Relaxed point defects in Ta2Nb3C4 (C2/m)

Each is one defect in a periodic cell, named by the atoms that it adds and removes. Nearby atoms may have rearranged, and its site needn't be the most stable one. Unless it was free, the lattice is the bulk crystal's, which may come from another functional.

Ag in place of one C atom (AgC31Nb24Ta16), relaxed in r2SCAN:
72
Lattice="3.8623 -6.3279 -6.6836 -3.8623 -6.3279 6.6836 -2.698 0 -13.3721" pbc="T T T"
Nb 0.214 -6.328 -14.682
C -1.245 -7.908 -14.024
C -1.245 -4.748 -14.024
Nb -2.688 -6.328 -13.363
C 1.073 -6.328 -12.693
Nb -0.375 -7.886 -12.063
Nb -0.375 -4.77 -12.063
C -1.876 -9.452 -11.309
C -1.805 -6.328 -11.323
C -1.876 -3.204 -11.309
Ta -3.147 -7.893 -10.755
Ta 2.085 -6.328 -10.752
Ta -3.147 -4.763 -10.755
Ta -3.188 -11.092 -10.738
Ta -3.188 -1.564 -10.738
Ta -0.933 -9.515 -9.327
Ta -0.938 -6.328 -9.294
Ta -0.933 -3.141 -9.327
C -2.244 -11.079 -8.733
C -2.251 -7.908 -8.726
C 2.958 -6.328 -8.735
C -2.251 -4.748 -8.726
C -2.244 -1.577 -8.733
Nb -3.845 -6.328 -8.366
Nb -3.663 -9.469 -7.967
Nb 1.557 -7.915 -7.994
Nb 1.557 -4.741 -7.994
Nb -3.663 -3.187 -7.967
C 0.137 -9.54 -7.379
C 0.105 -6.328 -7.371
C 0.137 -3.116 -7.379
C -5.126 -7.923 -7.34
C -5.126 -4.733 -7.34
Nb -1.174 -8.054 -6.775
Nb -1.174 -4.602 -6.775
Nb -1.354 -11.084 -6.679
Nb -6.518 -6.328 -6.687
Nb -1.354 -1.572 -6.679
C -2.791 -9.493 -6.012
C 2.42 -7.911 -6.023
Ag -2.864 -6.328 -6.035
C 2.42 -4.745 -6.023
C -2.791 -3.163 -6.012
Nb 0.983 -9.516 -5.354
Nb 0.957 -6.328 -5.395
Nb 0.983 -3.14 -5.354
Nb -4.377 -8.124 -5.281
Nb -4.377 -4.532 -5.281
C -0.464 -11.072 -4.641
C -0.431 -7.906 -4.637
C -5.66 -6.328 -4.648
C -0.431 -4.75 -4.637
C -0.464 -1.584 -4.641
Ta -1.776 -9.458 -4.073
Ta -1.776 -3.198 -4.073
Ta -1.629 -6.328 -3.846
Ta 0.402 -11.064 -2.631
Ta 0.498 -7.948 -2.606
Ta -4.765 -6.328 -2.648
Ta 0.498 -4.708 -2.606
Ta 0.402 -1.592 -2.631
C -0.89 -9.482 -2.044
C -0.805 -6.328 -1.983
C -0.89 -3.173 -2.044
Nb -2.316 -7.908 -1.311
Nb -2.316 -4.748 -1.311
C -3.764 -6.328 -0.668
Nb -0.031 -9.474 -0.007
Nb -0.031 -3.182 -0.007
C -1.446 -7.89 0.67
C -1.446 -4.766 0.67
Nb -2.899 -6.328 1.297
